Relaxed structures: amorphous Al0.9Sn0.1O1.13N0.28 on GaN

The learned potential PET-MAD made the insulator by melting and quenching. DFT then relaxed each cell, the stacks only partly.

A periodic stack with two interfaces, and hydrogen caps where the channel is cut (Al52Ga120H18N138O72Sn6), relaxed in r2SCAN:
406
Lattice="9.5674 5.5237 0 -9.5674 5.5237 0 0 0 47.9486" pbc="T T T"
Ga -1.584 2.701 0.021
Ga -6.354 5.469 0.039
Ga 6.392 5.467 0.012
Ga -4.78 8.257 0.026
Ga -9.557 5.524 0.088
Ga 0.086 5.529 0.104
Ga 4.849 8.215 0.12
N -1.572 4.581 0.539
N -6.39 7.335 0.608
N -3.152 7.322 0.582
N 3.202 7.328 0.604
N -1.573 10.057 0.566
N 0.011 1.832 0.672
N -4.726 4.559 0.65
N 1.658 4.567 0.702
N 4.815 4.561 0.661
N 6.418 7.301 0.693
N 0.035 7.384 0.684
N 1.601 10.105 0.666
Ga 0.009 1.847 2.604
Ga 3.178 1.843 2.569
Ga -4.773 4.605 2.601
Ga -1.598 4.602 2.566
Ga 1.609 4.591 2.611
Ga 4.783 4.598 2.604
Ga -3.179 7.36 2.562
Ga 0.004 7.379 2.604
Ga 3.179 7.356 2.583
Ga 6.387 7.355 2.628
Ga -1.593 10.11 2.569
Ga 1.597 10.121 2.607
N 0 0 3.237
N -4.784 2.762 3.237
N -1.595 2.762 3.237
N 1.595 2.762 3.237
N 4.784 2.762 3.237
N -6.378 5.524 3.237
N -3.189 5.524 3.237
N 0 5.524 3.237
N 3.189 5.524 3.237
N 6.378 5.524 3.237
N -1.595 8.286 3.237
N 1.595 8.286 3.237
Ga 0 0 5.194
Ga -4.784 2.762 5.194
Ga -1.595 2.762 5.194
Ga 1.595 2.762 5.194
Ga 4.784 2.762 5.194
Ga -6.378 5.524 5.194
Ga -3.189 5.524 5.194
Ga 0 5.524 5.194
Ga 3.189 5.524 5.194
Ga 6.378 5.524 5.194
Ga -1.595 8.286 5.194
Ga 1.595 8.286 5.194
N -3.189 1.841 5.835
N 0 1.841 5.835
N 3.189 1.841 5.835
N -7.973 4.603 5.835
N -4.784 4.603 5.835
N -1.595 4.603 5.835
N 1.595 4.603 5.835
N 4.784 4.603 5.835
N 7.973 4.603 5.835
N -3.189 7.365 5.835
N 0 7.365 5.835
N 3.189 7.365 5.835
Ga -3.189 1.841 7.792
Ga 0 1.841 7.792
Ga 3.189 1.841 7.792
Ga -7.973 4.603 7.792
Ga -4.784 4.603 7.792
Ga -1.595 4.603 7.792
Ga 1.595 4.603 7.792
Ga 4.784 4.603 7.792
Ga 7.973 4.603 7.792
Ga -3.189 7.365 7.792
Ga 0 7.365 7.792
Ga 3.189 7.365 7.792
N 0 0 8.432
N -4.784 2.762 8.432
N -1.595 2.762 8.432
N 1.595 2.762 8.432
N 4.784 2.762 8.432
N -6.378 5.524 8.432
N -3.189 5.524 8.432
N 0 5.524 8.432
N 3.189 5.524 8.432
N 6.378 5.524 8.432
N -1.595 8.286 8.432
N 1.595 8.286 8.432
Ga 0 0 10.389
Ga -4.784 2.762 10.389
Ga -1.595 2.762 10.389
Ga 1.595 2.762 10.389
Ga 4.784 2.762 10.389
Ga -6.378 5.524 10.389
Ga -3.189 5.524 10.389
Ga 0 5.524 10.389
Ga 3.189 5.524 10.389
Ga 6.378 5.524 10.389
Ga -1.595 8.286 10.389
Ga 1.595 8.286 10.389
N -3.189 1.841 11.029
N 0 1.841 11.029
N 3.189 1.841 11.029
N -7.973 4.603 11.029
N -4.784 4.603 11.029
N -1.595 4.603 11.029
N 1.595 4.603 11.029
N 4.784 4.603 11.029
N 7.973 4.603 11.029
N -3.189 7.365 11.029
N 0 7.365 11.029
N 3.189 7.365 11.029
H -3.189 1.841 12.049
H 0 1.841 12.049
H 3.189 1.841 12.049
H -7.973 4.603 12.049
H -1.595 4.603 12.049
H 4.784 4.603 12.049
H -3.189 7.365 12.049
H 0 7.365 12.049
H 3.189 7.365 12.049
H -3.189 1.841 16.009
H 0 1.841 16.009
H 3.189 1.841 16.009
H -7.973 4.603 16.009
H -1.595 4.603 16.009
H 4.784 4.603 16.009
H -3.189 7.365 16.009
H 0 7.365 16.009
H 3.189 7.365 16.009
N -3.189 1.841 17.029
N 0 1.841 17.029
N 3.189 1.841 17.029
N -7.973 4.603 17.029
N -4.784 4.603 17.029
N -1.595 4.603 17.029
N 1.595 4.603 17.029
N 4.784 4.603 17.029
N 7.973 4.603 17.029
N -3.189 7.365 17.029
N 0 7.365 17.029
N 3.189 7.365 17.029
Ga 0 0 17.669
Ga -4.784 2.762 17.669
Ga -1.595 2.762 17.669
Ga 1.595 2.762 17.669
Ga 4.784 2.762 17.669
Ga -6.378 5.524 17.669
Ga -3.189 5.524 17.669
Ga 0 5.524 17.669
Ga 3.189 5.524 17.669
Ga 6.378 5.524 17.669
Ga -1.595 8.286 17.669
Ga 1.595 8.286 17.669
N 0 0 19.626
N -4.784 2.762 19.626
N -1.595 2.762 19.626
N 1.595 2.762 19.626
N 4.784 2.762 19.626
N -6.378 5.524 19.626
N -3.189 5.524 19.626
N 0 5.524 19.626
N 3.189 5.524 19.626
N 6.378 5.524 19.626
N -1.595 8.286 19.626
N 1.595 8.286 19.626
Ga -3.189 1.841 20.266
Ga 0 1.841 20.266
Ga 3.189 1.841 20.266
Ga -7.973 4.603 20.266
Ga -4.784 4.603 20.266
Ga -1.595 4.603 20.266
Ga 1.595 4.603 20.266
Ga 4.784 4.603 20.266
Ga 7.973 4.603 20.266
Ga -3.189 7.365 20.266
Ga 0 7.365 20.266
Ga 3.189 7.365 20.266
N -3.189 1.841 22.223
N 0 1.841 22.223
N 3.189 1.841 22.223
N -7.973 4.603 22.223
N -4.784 4.603 22.223
N -1.595 4.603 22.223
N 1.595 4.603 22.223
N 4.784 4.603 22.223
N 7.973 4.603 22.223
N -3.189 7.365 22.223
N 0 7.365 22.223
N 3.189 7.365 22.223
Ga 0 0 22.863
Ga -4.784 2.762 22.863
Ga -1.595 2.762 22.863
Ga 1.595 2.762 22.863
Ga 4.784 2.762 22.863
Ga -6.378 5.524 22.863
Ga -3.189 5.524 22.863
Ga 0 5.524 22.863
Ga 3.189 5.524 22.863
Ga 6.378 5.524 22.863
Ga -1.595 8.286 22.863
Ga 1.595 8.286 22.863
N 0 0 24.82
N -4.784 2.762 24.82
N -1.595 2.762 24.82
N 1.595 2.762 24.82
N 4.784 2.762 24.82
N -6.378 5.524 24.82
N -3.189 5.524 24.82
N 0 5.524 24.82
N 3.189 5.524 24.82
N 6.378 5.524 24.82
N -1.595 8.286 24.82
N 1.595 8.286 24.82
Ga 3.176 1.842 25.433
Ga -1.607 4.604 25.447
Ga 1.595 4.602 25.444
Ga 4.776 4.617 25.427
Ga -3.17 7.353 25.449
Ga -3.196 1.846 25.508
Ga 0.001 1.846 25.476
Ga -7.98 4.608 25.504
Ga -4.789 4.596 25.488
Ga 7.976 4.609 25.515
Ga 0 7.39 25.489
Ga 3.184 7.386 25.501
N -0.003 1.894 27.425
N 3.156 1.893 27.351
N -4.822 4.587 27.417
N -1.634 4.625 27.373
N 1.56 4.642 27.372
N 4.733 4.65 27.355
N -3.158 7.358 27.372
N 7.958 4.646 27.533
N -8.025 4.657 27.461
N -0.026 7.444 27.463
N 3.149 7.425 27.457
N 6.369 7.369 27.498
Ga 4.777 2.781 27.832
Ga -0.049 5.569 27.914
Ga 3.143 5.564 28.002
Ga -0.011 0.107 28.148
Ga -1.594 2.812 28.053
Ga 1.607 2.815 28.07
Ga -3.236 5.513 28.085
Ga 6.303 5.51 28.085
Ga -6.388 5.584 28.061
Ga -1.641 8.306 28.153
Ga 4.754 8.293 28.202
Ga 1.564 8.359 28.196
O -4.53 8.208 29.617
O -0.15 5.625 29.783
O 2.82 5.669 29.833
O -1.362 3.022 29.903
O 1.442 3.131 29.904
O 5.898 5.147 29.918
N -6.463 5.756 29.9
N -3.267 5.303 29.965
O 0.248 0.499 30.058
N 4.741 7.981 30.126
O -1.78 8.409 30.096
N 1.523 8.567 30.16
Al -7.92 4.939 30.59
Al 1.355 4.902 30.63
Al -1.525 4.743 30.734
Al -3.423 9.054 30.711
Al 0.028 2.256 30.79
Sn -4.855 6.586 30.796
Al 2.923 7.199 30.877
Al -4.035 3.916 30.985
Al 5.56 6.511 31.02
Sn -0.135 7.579 31.24
O 0.19 4.021 31.715
O 1.492 6.401 31.747
O 6.979 6.223 31.911
O -5.016 4.934 32.05
O -1.417 6.147 31.992
O -2.609 3.873 32.104
O 4.2 6.679 32.217
N -4.388 8.157 32.16
O -7.881 5.033 32.387
O -0.236 1.858 32.751
O -0.416 8.722 32.8
Al -6.282 4.881 33.215
Al -2.102 5.141 33.236
Al -1.861 1.204 33.334
Al 0.451 3.445 33.351
Al 0.325 10.079 33.499
Sn 4.081 2.67 33.911
O 2.13 3.69 33.876
Al 4.415 7.241 33.894
O -5.775 3.409 34.025
O -0.903 4.214 34.26
O 8.47 5.397 34.34
O 6.25 7.233 34.362
O -3.029 5.9 34.532
N -5.915 6.225 34.452
O 1.431 9.913 34.868
N 3.257 6.733 35.215
Al 2.749 4.942 35.292
N 4.28 3.889 35.502
Al 2.603 8.463 35.537
Al -4.559 5.143 35.603
Al -7.213 5.732 35.682
Al -1.558 4.21 35.906
Al 7.883 4.801 35.9
Al -2.515 6.96 35.894
O -3.335 3.794 36.093
O -2.434 8.715 36.108
Al -3.118 1.934 36.154
O 1.33 4.917 36.312
O -1.337 2.441 36.393
N -6.125 4.433 36.468
O 6.458 5.655 36.545
O -1.172 5.932 36.456
O 1.629 1.481 36.602
Al 5.49 4.034 36.841
O -3.981 6.492 36.754
O 1.128 8.039 36.797
Al 0.561 6.296 36.953
O -0.42 10.633 37.124
Sn 0.006 1.573 37.618
Al 0.512 9.318 37.927
Al -6.153 4.529 38.213
Al -4.142 6.942 38.447
N 5.156 3.32 38.61
O 0.445 6.066 38.699
O -7.831 4.846 38.855
O 6.121 7.195 38.876
O -5.095 5.615 39.112
O -0.43 8.635 39.127
O 3.848 8.681 39.164
N -0.484 2.476 39.309
O -2.581 6.994 39.267
O 3.459 5.779 39.742
Al 4.574 7.169 39.692
Al -0.838 7.089 39.754
Al -2.287 2.526 39.88
Al 1.66 5.538 39.861
Al 4.137 4.017 40.072
O 2.092 3.84 40.296
Al -3.134 8.526 40.258
O -2.994 4.059 40.385
Al -4.729 4.204 40.361
Al -7.729 5.152 40.599
Al 0.707 2.782 40.669
O 5.939 4.712 40.885
O 0.431 6.338 41.016
O -4.76 8.068 41.129
O 1.172 1.183 41.32
O 4.702 7.925 41.316
O -1.705 8.01 41.272
O -6.13 4.909 41.369
O -2.135 1.626 41.513
O 0.823 9.763 41.646
O -0.31 3.704 41.964
Al 6.706 5.623 42.18
Al -0.583 8.935 42.182
Al 0.321 0.319 42.708
O 8.28 4.952 42.717
Al -1.564 2.701 42.787
Sn -0.006 5.569 42.772
Al -4.716 7.873 42.886
Al 5.045 7.876 42.997
Al -6.184 5.017 43.118
O 3.73 3.486 43.629
O -0.396 1.685 43.723
O -1.831 5.987 43.705
N -4.784 6.12 43.66
N 5.628 6.211 43.68
O -0.278 8.024 43.679
N -3.014 3.242 43.792
O -5.805 3.384 43.786
O -7.842 5.384 43.792
O -3.27 8.577 43.818
N 1.427 5.863 44.034
Al -3.237 5.023 44.199
Al -1.893 7.697 44.409
Sn 4.913 4.513 44.839
Al 0.648 7.248 45.178
Al 6.341 7.221 45.243
Al 1.692 4.681 45.428
Al -0.087 1.9 45.462
Al -8.004 4.892 45.496
Al -5.014 6.487 45.484
Al 3.547 8.891 45.543
O -3.462 5.587 45.943
N 1.741 8.564 45.939
N 1.196 3.02 46.005
O -1.207 7.841 46.014
O 0.213 0.237 46.149
O -1.72 2.236 46.132
O 3.327 5.135 46.078
N -6.261 5.233 46.078
O 6.217 5.535 46.115
O -4.778 8.136 46.115
O 4.946 8.052 46.169
O 0.649 5.868 46.365
Ga 1.579 2.776 47.835
Ga -3.172 5.49 47.844
Ga -1.536 8.193 47.838
Ga 3.231 5.464 47.942
Ga 1.605 8.276 47.892

A periodic stack with two interfaces, and hydrogen caps where the channel is cut (Al52Ga120H18N138O72Sn6), relaxed in r2SCAN:
406
Lattice="9.5674 5.5237 0 -9.5674 5.5237 0 0 0 47.9543" pbc="T T T"
Ga -4.76 2.752 0
Ga 1.592 2.793 -0.001
Ga 3.162 5.507 0.029
Ga -4.715 8.27 0.018
Ga -1.536 8.267 0.011
Ga 0.029 5.564 0.059
Ga -0.018 0.069 0.201
N -3.159 1.842 0.622
N -4.775 4.604 0.597
N -1.58 4.628 0.628
N 4.799 4.611 0.621
N 7.936 4.603 0.607
N -6.351 7.369 0.561
N 3.183 7.376 0.572
N 0.015 1.911 0.739
N -7.97 4.628 0.68
N 1.598 4.611 0.7
N -3.148 7.339 0.651
N 0.053 7.399 0.679
Ga -3.182 1.84 2.578
Ga 0.001 1.862 2.636
Ga -4.783 4.607 2.568
Ga -1.594 4.606 2.58
Ga 1.593 4.602 2.614
Ga 4.787 4.606 2.582
Ga 7.957 4.598 2.587
Ga -6.379 7.362 2.557
Ga -3.182 7.356 2.591
Ga 0.014 7.373 2.597
Ga 3.18 7.37 2.555
Ga 1.603 10.12 2.599
N 0 0 3.237
N -4.784 2.762 3.237
N -1.595 2.762 3.237
N 1.595 2.762 3.237
N 4.784 2.762 3.237
N -6.378 5.524 3.237
N -3.189 5.524 3.237
N 0 5.524 3.237
N 3.189 5.524 3.237
N 6.378 5.524 3.237
N -1.595 8.286 3.237
N 1.595 8.286 3.237
Ga 0 0 5.194
Ga -4.784 2.762 5.194
Ga -1.595 2.762 5.194
Ga 1.595 2.762 5.194
Ga 4.784 2.762 5.194
Ga -6.378 5.524 5.194
Ga -3.189 5.524 5.194
Ga 0 5.524 5.194
Ga 3.189 5.524 5.194
Ga 6.378 5.524 5.194
Ga -1.595 8.286 5.194
Ga 1.595 8.286 5.194
N -3.189 1.841 5.835
N 0 1.841 5.835
N 3.189 1.841 5.835
N -7.973 4.603 5.835
N -4.784 4.603 5.835
N -1.595 4.603 5.835
N 1.595 4.603 5.835
N 4.784 4.603 5.835
N 7.973 4.603 5.835
N -3.189 7.365 5.835
N 0 7.365 5.835
N 3.189 7.365 5.835
Ga -3.189 1.841 7.792
Ga 0 1.841 7.792
Ga 3.189 1.841 7.792
Ga -7.973 4.603 7.792
Ga -4.784 4.603 7.792
Ga -1.595 4.603 7.792
Ga 1.595 4.603 7.792
Ga 4.784 4.603 7.792
Ga 7.973 4.603 7.792
Ga -3.189 7.365 7.792
Ga 0 7.365 7.792
Ga 3.189 7.365 7.792
N 0 0 8.432
N -4.784 2.762 8.432
N -1.595 2.762 8.432
N 1.595 2.762 8.432
N 4.784 2.762 8.432
N -6.378 5.524 8.432
N -3.189 5.524 8.432
N 0 5.524 8.432
N 3.189 5.524 8.432
N 6.378 5.524 8.432
N -1.595 8.286 8.432
N 1.595 8.286 8.432
Ga 0 0 10.389
Ga -4.784 2.762 10.389
Ga -1.595 2.762 10.389
Ga 1.595 2.762 10.389
Ga 4.784 2.762 10.389
Ga -6.378 5.524 10.389
Ga -3.189 5.524 10.389
Ga 0 5.524 10.389
Ga 3.189 5.524 10.389
Ga 6.378 5.524 10.389
Ga -1.595 8.286 10.389
Ga 1.595 8.286 10.389
N -3.189 1.841 11.029
N 0 1.841 11.029
N 3.189 1.841 11.029
N -7.973 4.603 11.029
N -4.784 4.603 11.029
N -1.595 4.603 11.029
N 1.595 4.603 11.029
N 4.784 4.603 11.029
N 7.973 4.603 11.029
N -3.189 7.365 11.029
N 0 7.365 11.029
N 3.189 7.365 11.029
H -3.189 1.841 12.049
H 0 1.841 12.049
H 3.189 1.841 12.049
H -7.973 4.603 12.049
H -1.595 4.603 12.049
H 4.784 4.603 12.049
H -3.189 7.365 12.049
H 0 7.365 12.049
H 3.189 7.365 12.049
H -3.189 1.841 16.009
H 0 1.841 16.009
H 3.189 1.841 16.009
H -7.973 4.603 16.009
H -1.595 4.603 16.009
H 4.784 4.603 16.009
H -3.189 7.365 16.009
H 0 7.365 16.009
H 3.189 7.365 16.009
N -3.189 1.841 17.029
N 0 1.841 17.029
N 3.189 1.841 17.029
N -7.973 4.603 17.029
N -4.784 4.603 17.029
N -1.595 4.603 17.029
N 1.595 4.603 17.029
N 4.784 4.603 17.029
N 7.973 4.603 17.029
N -3.189 7.365 17.029
N 0 7.365 17.029
N 3.189 7.365 17.029
Ga 0 0 17.669
Ga -4.784 2.762 17.669
Ga -1.595 2.762 17.669
Ga 1.595 2.762 17.669
Ga 4.784 2.762 17.669
Ga -6.378 5.524 17.669
Ga -3.189 5.524 17.669
Ga 0 5.524 17.669
Ga 3.189 5.524 17.669
Ga 6.378 5.524 17.669
Ga -1.595 8.286 17.669
Ga 1.595 8.286 17.669
N 0 0 19.626
N -4.784 2.762 19.626
N -1.595 2.762 19.626
N 1.595 2.762 19.626
N 4.784 2.762 19.626
N -6.378 5.524 19.626
N -3.189 5.524 19.626
N 0 5.524 19.626
N 3.189 5.524 19.626
N 6.378 5.524 19.626
N -1.595 8.286 19.626
N 1.595 8.286 19.626
Ga -3.189 1.841 20.266
Ga 0 1.841 20.266
Ga 3.189 1.841 20.266
Ga -7.973 4.603 20.266
Ga -4.784 4.603 20.266
Ga -1.595 4.603 20.266
Ga 1.595 4.603 20.266
Ga 4.784 4.603 20.266
Ga 7.973 4.603 20.266
Ga -3.189 7.365 20.266
Ga 0 7.365 20.266
Ga 3.189 7.365 20.266
N -3.189 1.841 22.223
N 0 1.841 22.223
N 3.189 1.841 22.223
N -7.973 4.603 22.223
N -4.784 4.603 22.223
N -1.595 4.603 22.223
N 1.595 4.603 22.223
N 4.784 4.603 22.223
N 7.973 4.603 22.223
N -3.189 7.365 22.223
N 0 7.365 22.223
N 3.189 7.365 22.223
Ga 0 0 22.863
Ga -4.784 2.762 22.863
Ga -1.595 2.762 22.863
Ga 1.595 2.762 22.863
Ga 4.784 2.762 22.863
Ga -6.378 5.524 22.863
Ga -3.189 5.524 22.863
Ga 0 5.524 22.863
Ga 3.189 5.524 22.863
Ga 6.378 5.524 22.863
Ga -1.595 8.286 22.863
Ga 1.595 8.286 22.863
N 0 0 24.82
N -4.784 2.762 24.82
N -1.595 2.762 24.82
N 1.595 2.762 24.82
N 4.784 2.762 24.82
N -6.378 5.524 24.82
N -3.189 5.524 24.82
N 0 5.524 24.82
N 3.189 5.524 24.82
N 6.378 5.524 24.82
N -1.595 8.286 24.82
N 1.595 8.286 24.82
Ga -4.784 4.603 25.439
Ga 3.19 7.355 25.449
Ga -0.001 1.846 25.489
Ga 3.192 1.843 25.468
Ga -7.981 4.612 25.453
Ga -1.603 4.603 25.457
Ga 1.587 4.588 25.461
Ga 4.78 4.599 25.461
Ga 7.974 4.606 25.492
Ga -3.19 7.371 25.47
Ga -0.001 7.362 25.467
Ga 6.38 7.357 25.462
N 1.547 4.529 27.401
N -4.792 4.573 27.363
N -1.651 4.603 27.402
N 4.738 4.581 27.396
N -6.366 7.344 27.41
N 0.012 7.343 27.431
N 3.18 7.32 27.411
N 6.37 7.326 27.411
N -3.189 7.38 27.434
N 1.553 10.14 27.394
N -0.029 1.858 27.468
N -1.602 10.121 27.462
Ga -1.649 2.771 28.049
Ga -6.382 5.49 28.041
Ga -3.252 5.531 28.024
Ga -0.031 5.462 28.047
Ga 3.118 5.46 28.025
Ga 1.61 8.306 27.956
Ga 4.785 8.262 27.984
Ga -0.021 0.012 28.112
Ga 1.614 2.695 28.112
Ga 4.774 2.767 28.063
Ga 6.33 5.476 28.109
Ga -1.583 8.277 28.082
O 0.152 0.268 29.948
O -2.057 3.053 29.9
O 2.925 5.06 29.858
N -0.136 5.327 29.942
N -6.278 5.397 29.893
O -3.291 5.649 29.918
O -1.294 8.218 29.922
O 1.811 8.324 29.863
O 4.692 8.306 29.862
O 1.861 2.441 29.986
O 4.869 2.822 29.96
N 6.067 5.457 29.96
Al -1.836 4.738 30.542
Al -6.254 3.679 30.602
Al 4.506 4.68 30.675
Sn 0.47 7.083 30.704
Al -4.719 6.693 30.768
Al -7.591 6.331 30.877
Sn 6.138 7.251 30.895
Al 1.864 3.933 30.992
Al 8.872 5.694 31.471
Al -2.112 8.304 31.507
O 0.58 3.532 32.048
O 3.441 4.015 32.021
O 4.609 6.353 31.995
O -6.046 6.553 32.012
O -3.392 7.158 32.044
O -0.797 7.387 32.218
O -1.756 9.925 32.16
N -1.82 1.564 32.348
O -2.065 4.587 32.322
O -8.676 5.589 32.291
O 1.568 6.775 32.388
N 3.43 9.052 32.418
Al 3.257 7.263 32.813
Al -0.865 3.252 32.921
Al -5.905 5.197 33.161
Al -2.867 5.924 33.287
Al 3.916 4.546 33.613
Al 0.128 7.07 33.689
Sn 7.199 5.61 33.775
Al 0.986 10.439 34.001
O -4.353 5.34 34.128
O 3.301 6.142 34.244
N 5.672 4.542 34.391
O -1.674 6.604 34.401
O 0.53 8.695 34.378
O -0.512 3.427 34.577
N -6.978 5.662 34.592
O 9.009 5.644 34.671
O 3.403 3.395 34.95
O 0.753 6.057 35
Al 2.453 1.831 35.446
Al 0.156 4.502 35.723
Al -5.301 5.424 35.767
Al 2.428 6.165 35.835
Al 4.8 4.265 35.951
Al -1.873 6.511 36.148
Al 0.57 8.499 36.192
Al -0.22 0.448 36.444
O 0.945 1.898 36.448
O -3.568 6.51 36.47
O 2.163 7.784 36.513
O 1.685 4.642 36.725
O -1.235 4.972 36.741
O -6.022 6.808 36.68
O 0.77 10.096 36.741
O 4.023 5.653 36.806
O -0.83 7.689 37.006
O -5.439 4.295 37.142
O 7.865 6.388 37.18
O 4.736 3.485 37.516
Al -4.65 7.294 37.588
Al 2.966 4.26 37.914
Al 2.738 8.81 37.941
Al 0.871 2.232 38.222
Al -1.632 4.432 38.386
O -0.694 2.984 38.617
Al 4.692 6.065 38.582
O 3.869 7.603 38.738
O 2.334 2.9 38.846
Al -4.773 4.674 38.842
O 0.341 0.737 38.94
Al -1.626 1.303 38.89
Al -0.629 7.644 38.869
O -3.191 4.011 38.97
O -4.384 6.472 39.093
N 1.178 8.1 39.126
O 6.289 5.714 39.188
O -1.05 5.872 39.325
N 3.246 5.215 39.43
O -6.402 4.366 39.508
O -2.144 8.534 39.492
Al 2.509 6.851 39.741
Al -3.541 7.547 40.272
Al 2.892 3.653 40.536
Al 7.168 4.707 40.475
Al 1.877 9.188 40.572
Al 0.399 0.85 40.697
N -1.501 0.955 40.808
N 4.736 3.167 40.94
Al -1.298 5.519 41.087
O 2.421 7.578 41.394
N 1.544 2.179 41.455
O -2.67 6.592 41.489
N -8.472 4.909 41.631
O -0.977 3.839 41.678
O 1.842 4.801 41.706
O -0.197 6.674 41.831
O -1.765 9.4 41.925
Al 0.713 3.573 42.295
Al -1.667 2.069 42.355
Al 1.475 6.43 42.401
Al -7.472 6.296 42.593
Al -1.59 7.631 42.767
Sn -4.904 8.15 42.884
Al -0.359 10.115 42.853
O -5.813 6.43 43.061
N -0.544 0.82 43.607
N -2.823 2.747 43.639
O -0.271 8.549 43.739
O -3.138 7.972 43.769
O 4.048 4.165 43.91
N 1.005 0.638 44.081
O 0.349 3.685 44.052
O 1.469 6.254 44.135
O -1.444 6.243 44.166
Sn -1.838 4.332 44.696
Sn 3.423 8.91 44.832
Al 0.168 7.34 45.129
Al 0.082 1.922 45.243
Al -3.144 1.891 45.298
Al 1.5 4.708 45.273
Al -2.849 7.292 45.381
Al 4.707 4.476 45.48
Al -8.304 4.958 45.564
O 6.006 5.71 45.936
N 1.435 8.595 45.927
N -1.567 2.699 46.03
O -3.113 5.609 46.026
O -4.6 2.689 46.083
O 1.335 2.993 46.137
O -6.593 5.251 46.057
O 3.143 5.057 46.163
O 0.272 5.685 46.189
O -1.392 7.931 46.158
O -4.233 8.426 46.153
O 0.042 0.382 46.367
Ga 1.583 8.345 47.828
Ga -1.541 2.792 47.928
Ga -6.382 5.507 47.891
Ga -3.171 5.507 47.911
Ga 6.367 5.546 47.892
